Relaxed surfaces of AgSiZnCuTe4 (I-4)

Miller indices refer to the conventional cell with roughly a = 6.1 Å, c = 11.9 Å. A slab's termination, or an adsorbate's site, needn't be the most stable one. Unless it was free, the lattice is the bulk crystal's, which may come from another functional.

A (101) slab (3 Ag, 3 Cu, 3 Si, 12 Te and 3 Zn atoms), relaxed in r2SCAN+rVV10 with the first 10 atoms held:
24
Lattice="6.1539 0 0 -3.077 6.6112 0 0 0 30.0265" pbc="T T F"
Ag 3.077 3.747 11.933
Te 1.408 1.664 12.647
Zn 0 6.337 13.295
Te -1.476 4.308 14.113
Si 0 2.315 14.656
Te 4.746 0.29 15.259
Cu 3.077 4.904 16.018
Te 1.476 2.997 16.606
Ag 3.077 0.883 17.38
Te -1.669 5.411 18.094
Te 1.452 4.624 7.283
Te 1.509 0.446 8.501
Zn 2.676 2.759 8.54
Si 0.012 5.21 9.194
Te -1.321 3.13 9.907
Cu 0.079 1.064 10.51
Te 1.459 5.872 11.198
Zn 0.023 3.498 18.727
Te 4.693 1.417 19.529
Si 3.108 6.049 20.122
Te 1.782 3.939 20.71
Cu 2.744 1.536 21.063
Ag -0.015 5.429 21.875
Te 0.969 0.292 22.331

A (110) slab (6 Ag, 6 Cu, 6 Si, 24 Te and 6 Zn atoms), relaxed in r2SCAN+rVV10:
48
Lattice="8.703 0 0 0 11.703 0 0 0 27.4545" pbc="T T F"
Te 8.376 4.536 7.17
Te 4.087 10.479 7.247
Cu 1.301 3.005 8.072
Zn 2.77 9.131 8.843
Te 6.156 1.841 8.975
Te 6.826 7.607 9.168
Si 4.369 0.134 9.317
Si 8.553 5.751 9.292
Te 2.199 6.78 9.474
Te 2.097 1.309 9.601
Ag 4.875 5.971 9.947
Ag 8.124 0.411 10.065
Cu 2.322 8.643 11.292
Cu 6.638 2.615 11.357
Te 8.526 4.341 11.428
Te 4.345 10.245 11.377
Zn 2.041 2.941 11.632
Zn 6.49 8.632 11.57
Te 0.071 10.032 11.675
Te 4.43 4.073 11.791
Te 6.722 1.385 13.618
Te 2.368 7.355 13.577
Ag 4.297 0.02 13.741
Si 4.303 5.698 13.727
Ag 0.054 5.871 13.713
Si 0.048 11.55 13.728
Te 6.333 7.236 13.836
Te 1.984 1.503 13.878
Te 8.624 9.925 15.663
Te 4.281 4.181 15.779
Zn 2.311 8.792 15.822
Zn 6.565 2.781 15.884
Te 4.528 10.193 16.026
Te 0.006 4.394 16.078
Cu 6.416 8.466 16.098
Cu 2.03 2.792 16.163
Ag 4.931 6.262 17.389
Ag 8.179 0.12 17.508
Te 2.254 7.16 17.853
Te 2.153 0.928 17.98
Si 8.685 5.985 18.137
Si 4.502 11.603 18.163
Te 6.228 1.755 18.287
Te 6.899 7.693 18.479
Zn 1.581 3.28 18.612
Cu 3.05 8.857 19.383
Te 0.265 4.627 20.207
Te 4.679 10.388 20.285

A (101) slab (6 Ag, 6 Cu, 6 Si, 24 Te and 6 Zn atoms), relaxed in r2SCAN+rVV10 with the first 22 atoms held:
48
Lattice="7.2921 0 0 -2.0987 11.1585 0 0 0 30.7404" pbc="T T F"
Te -0.004 1.768 11.873
Te 2.593 7.347 11.873
Ag 4.695 1.209 12.647
Ag 0 6.788 12.647
Te 3.511 3.6 13.361
Te -1.184 9.18 13.361
Zn 1.049 2.906 14.008
Zn 3.646 8.485 14.008
Te -0.167 5.099 14.827
Te 2.43 10.679 14.827
Si 4.695 4.602 15.37
Si 0 10.182 15.37
Te 0.857 1.154 15.973
Te 3.454 6.733 15.973
Cu 5.745 0.72 16.732
Cu 1.049 6.299 16.732
Te 4.691 2.977 17.32
Te -0.004 8.556 17.32
Ag 2.099 2.417 18.094
Ag 4.695 7.996 18.094
Te 0.914 4.809 18.807
Te 3.511 10.388 18.807
Te 6.017 2.755 7.847
Te 1.59 7.925 7.831
Ag 6.98 0.363 8.131
Zn -0.477 7.272 9.12
Zn 3.896 2.004 9.198
Te 2.333 4.059 9.155
Te 5.088 9.268 9.386
Si 2.608 8.893 9.883
Si 0.03 3.413 9.953
Te 1.346 11.041 10.544
Te 5.967 5.445 10.646
Cu 3.472 5.033 11.234
Cu -1.112 10.661 11.264
Zn 5.795 4.073 19.548
Zn 1.081 9.632 19.525
Te 1.979 0.699 20.202
Te 4.447 6.264 20.219
Si 6.821 0.314 20.818
Si 2.045 5.666 20.908
Te 0.711 7.806 21.413
Cu 3.2 2.417 21.556
Te 5.705 2.45 21.575
Cu 5.411 8.013 21.698
Ag 2.817 8.897 22.506
Te 2.019 4.219 22.843
Te 5.052 10.15 22.957

A (102) slab (5 Ag, 5 Cu, 5 Si, 20 Te and 5 Zn atoms), relaxed in r2SCAN+rVV10 with the first 8 atoms held:
40
Lattice="6.1539 0 0 0 16.9836 0 0 0 23.0845" pbc="T T F"
Te 4.746 1.921 11.441
Si 0 4.032 11.519
Zn 0 8.278 11.519
Te 4.485 10.322 11.527
Ag 0 12.524 11.519
Te 4.553 14.775 11.465
Cu 0 16.77 11.519
Te 4.678 6.094 11.644
Te 4.726 6.445 6.844
Te 4.225 2.33 6.916
Te 4.573 10.508 7.208
Te 4.374 14.732 7.283
Ag 5.631 0.215 7.805
Si 5.729 8.412 7.826
Cu 5.479 4.272 7.873
Zn 5.74 12.694 8.047
Zn 3.216 2.027 9.223
Ag 3.317 6.019 9.239
Te 1.525 8.389 9.34
Te 1.36 4.02 9.384
Cu 3.131 10.412 9.362
Te 1.745 12.575 9.395
Si 3.04 14.785 9.399
Te 1.598 16.845 9.504
Te 1.505 4.178 13.573
Te 1.645 8.17 13.601
Zn 3.056 14.474 13.592
Te 1.521 16.674 13.582
Ag 3.202 1.984 13.74
Si 3.062 10.271 13.685
Te 1.589 12.359 13.747
Cu 3.333 6.196 13.831
Ag 5.467 7.843 15.113
Cu 5.635 12.365 15.066
Si 5.782 16.617 15.135
Zn 5.637 4.017 15.168
Te 4.366 10.325 15.775
Te 4.605 14.547 15.767
Te 4.774 1.636 16.072
Te 4.133 5.724 16.186

A (103) slab (4 Ag, 4 Cu, 4 Si, 16 Te and 4 Zn atoms), relaxed in r2SCAN+rVV10 with the first 12 atoms held:
32
Lattice="6.1539 0 0 -3.077 10.9293 0 0 0 27.242" pbc="T T F"
Te 4.678 5.131 11.504
Zn 0 7.298 11.805
Te -1.669 9.302 12.21
Ag 3.077 0.534 12.629
Te 1.476 2.753 13.012
Cu 3.077 4.699 13.452
Te 1.669 6.809 13.79
Si 3.077 8.865 14.276
Te 1.601 10.863 14.799
Zn 0 2.1 15.1
Te 4.485 4.104 15.504
Ag 0 6.266 15.924
Te -1.446 6.317 7.069
Te -1.555 10.353 7.979
Si -0.49 8.136 8.23
Te 1.321 3.515 8.806
Zn 2.718 1.387 9.212
Ag 3.096 5.607 9.27
Te 1.499 7.93 9.711
Cu 3.168 9.873 10.079
Te 4.852 1.043 10.561
Si 0.045 3.187 10.963
Te -1.558 8.578 16.284
Cu 0.237 10.518 16.954
Te 1.663 1.592 17.08
Si 3.062 3.684 17.659
Zn 2.507 8.2 17.795
Cu -0.662 4.647 17.926
Te 1.638 5.711 18.24
Ag 5.503 1.075 18.543
Te 1.102 9.709 19.181
Te 4.377 3.326 19.721
